Crystal record: VIr3In2 (P4/mmm)

The starting structure is a guess, made by putting other elements into a known structure and scaling its cell.

We optimised the atoms and lattice with plane-wave r2SCAN in VASP, keeping the symmetry. For comparison we relaxed it with PBEsol (GPAW) and the machine-learned potential SevenNet-0.

Computing times, on virtual CPUs of a shared Intel Xeon server
Method | k-points | One run
r2SCAN (VASP) | 13×13×3 | not given
r2SCAN (GPAW) | 13×13×3 | 88 s on 8 CPUs
PBEsol (GPAW) | 13×13×3 | 1.9 min on 2 CPUs
r2SCAN-L (VASP) | 13×13×3 | not given
SevenNet-0 | n/a | under 1 s on 1 CPU
One run is the wall time to compute the 6-atom cell from scratch, at fixed geometry with those k-points, plus any analysis of its bands, orbitals and charges, which differs between methods.

The density of states is a broadened average over interpolated bands, and can be 20% or more from the value at the Fermi level itself.

The crystal is tetragonal (P4/mmm). Its primitive cell in JSON:
{"lattice_angstrom": [[2.9367, 0.0, 0.0], [0.0, 2.9367, 0.0], [0.0, 0.0, 11.0199]], "species": ["V", "In", "In", "Ir", "Ir", "Ir"], "fractional": [[0.0, 0.0, 0.0], [0.0, 0.0, 0.3279], [0.0, 0.0, 0.6721], [0.5, 0.5, 0.5], [0.5, 0.5, 0.1432], [0.5, 0.5, 0.8568]]}

Formation energy (eV/atom): r2SCAN gives −0.297, PBEsol gives −0.209, SevenNet-0 gives −0.201
Volume per atom (Å³): r2SCAN gives 15.84, PBEsol gives 15.50, SevenNet-0 gives 16.43
Bulk modulus (GPa): PBEsol gives 221, SevenNet-0 gives 184
Density of states at E_F (states/eV per atom): r2SCAN gives 0.68, PBEsol gives 0.69
Shear modulus (GPa): PBEsol gives 85, SevenNet-0 gives 24
Debye temperature from elasticity (K): PBEsol gives 316, SevenNet-0 gives 170
Highest phonon at Γ (cm⁻¹): PBEsol gives 289, SevenNet-0 gives 270

It has no band gap in r2SCAN, and the states at the Fermi level are mainly V d and Ir d.

At 0 K, PBEsol finds no imaginary vibration at the zone centre, though SevenNet-0 finds a vibration that is very soft or unstable.